Relaxed crystal structures

Y3RhSn2 (Pnma), relaxed in r2SCAN:
{"group": "Pnma", "cell": {"a": 12.286, "b": 4.366, "c": 11.688}, "sites": [["Y", "4c", 0.0532, 0.25, 0.131], ["Y", "4c", 0.2387, 0.25, 0.7924], ["Y", "4c", 0.3794, 0.25, 0.0471], ["Rh", "4c", 0.1276, 0.25, 0.3696], ["Sn", "4c", 0.0005, 0.25, 0.6905], ["Sn", "4c", 0.3123, 0.25, 0.4994]]}

Y2Th3Sn3 (P63/mcm), relaxed in r2SCAN:
{"group": "P6_3/mcm", "cell": {"a": 9.237, "c": 6.484}, "sites": [["Y", "4d", "1/3", "2/3", 0], ["Th", "6g", 0.2449, 0, 0.25], ["Sn", "6g", 0.6028, 0, 0.25]]}

Y3Zr2Sn3 (P63/mcm), relaxed in r2SCAN:
{"group": "P6_3/mcm", "cell": {"a": 8.834, "c": 6.125}, "sites": [["Zr", "4d", "1/3", "2/3", 0], ["Y", "6g", 0.2427, 0, 0.25], ["Sn", "6g", 0.6006, 0, 0.25]]}

Y3Th2Sn3 (P63/mcm), relaxed in r2SCAN:
{"group": "P6_3/mcm", "cell": {"a": 9.219, "c": 6.528}, "sites": [["Th", "4d", "1/3", "2/3", 0], ["Y", "6g", 0.2448, 0, 0.25], ["Sn", "6g", 0.6168, 0, 0.25]]}

Y3Sc2Sn3 (P63/mcm), relaxed in r2SCAN:
{"group": "P6_3/mcm", "cell": {"a": 8.783, "c": 6.297}, "sites": [["Sc", "4d", "1/3", "2/3", 0], ["Y", "6g", 0.2412, 0, 0.25], ["Sn", "6g", 0.6005, 0, 0.25]]}

Y3Zr2Sn2Sb (Cmcm), relaxed in r2SCAN:
{"group": "Cmcm", "cell": {"a": 15.258, "b": 8.848, "c": 6.081}, "sites": [["Zr", "8e", 0.3337, 0, 0], ["Y", "4c", 0, 0.2495, 0.25], ["Y", "8g", 0.1228, 0.8811, 0.25], ["Sb", "4c", 0, 0.6077, 0.25], ["Sn", "8g", 0.3003, 0.7006, 0.25]]}

Y3Zr3CoSn2 (P-62m), relaxed in r2SCAN:
{"group": "P-62m", "cell": {"a": 7.901, "c": 4.109}, "sites": [["Zr", "3g", 0.2237, 0, 0.5], ["Y", "3f", 0.5955, 0, 0], ["Co", "1a", 0, 0, 0], ["Sn", "2d", "1/3", "2/3", 0.5]]}

Y3Zr2InSn2 (Cmcm), relaxed in r2SCAN:
{"group": "Cmcm", "cell": {"a": 15.386, "b": 8.806, "c": 6.208}, "sites": [["Zr", "8e", 0.3323, 0, 0], ["Y", "4c", 0, 0.2389, 0.25], ["Y", "8g", 0.1228, 0.8748, 0.25], ["In", "4c", 0, 0.5944, 0.25], ["Sn", "8g", 0.3017, 0.6983, 0.25]]}

Y3Zr2PbSn2 (Cmcm), relaxed in r2SCAN:
{"group": "Cmcm", "cell": {"a": 15.358, "b": 8.859, "c": 6.158}, "sites": [["Zr", "8e", 0.3311, 0, 0], ["Y", "4c", 0, 0.2408, 0.25], ["Y", "8g", 0.1225, 0.8791, 0.25], ["Pb", "4c", 0, 0.6023, 0.25], ["Sn", "8g", 0.3008, 0.7003, 0.25]]}

Y3Zr2Sn2Bi (Cmcm), relaxed in r2SCAN:
{"group": "Cmcm", "cell": {"a": 15.377, "b": 8.89, "c": 6.113}, "sites": [["Zr", "8e", 0.3306, 0, 0], ["Y", "4c", 0, 0.2436, 0.25], ["Y", "8g", 0.1245, 0.8817, 0.25], ["Bi", "4c", 0, 0.6075, 0.25], ["Sn", "8g", 0.3012, 0.7012, 0.25]]}

Y3Zr2Sn2Sb (I4/mmm), relaxed in r2SCAN:
{"group": "I4/mmm", "cell": {"a": 4.373, "c": 22.987}, "sites": [["Zr", "4d", 0, 0.5, 0.25], ["Y", "2a", 0, 0, 0], ["Sb", "2b", 0, 0, 0.5], ["Sn", "4e", 0, 0, 0.1528], ["Y", "4e", 0, 0, 0.3697]]}

Y3Zr2Sn2Sb (P4/nmm), relaxed in r2SCAN:
{"group": "P4/nmm", "origin": 2, "cell": {"a": 4.379, "c": 22.756}, "sites": [["Zr", "4f", 0.75, 0.25, 0.3191], ["Y", "2c", 0.25, 0.25, 0.0709], ["Sn", "2c", 0.25, 0.25, 0.2215], ["Y", "2c", 0.25, 0.25, 0.442], ["Sn", "2c", 0.25, 0.25, 0.5845], ["Y", "2c", 0.25, 0.25, 0.8031], ["Sb", "2c", 0.25, 0.25, 0.9351]]}
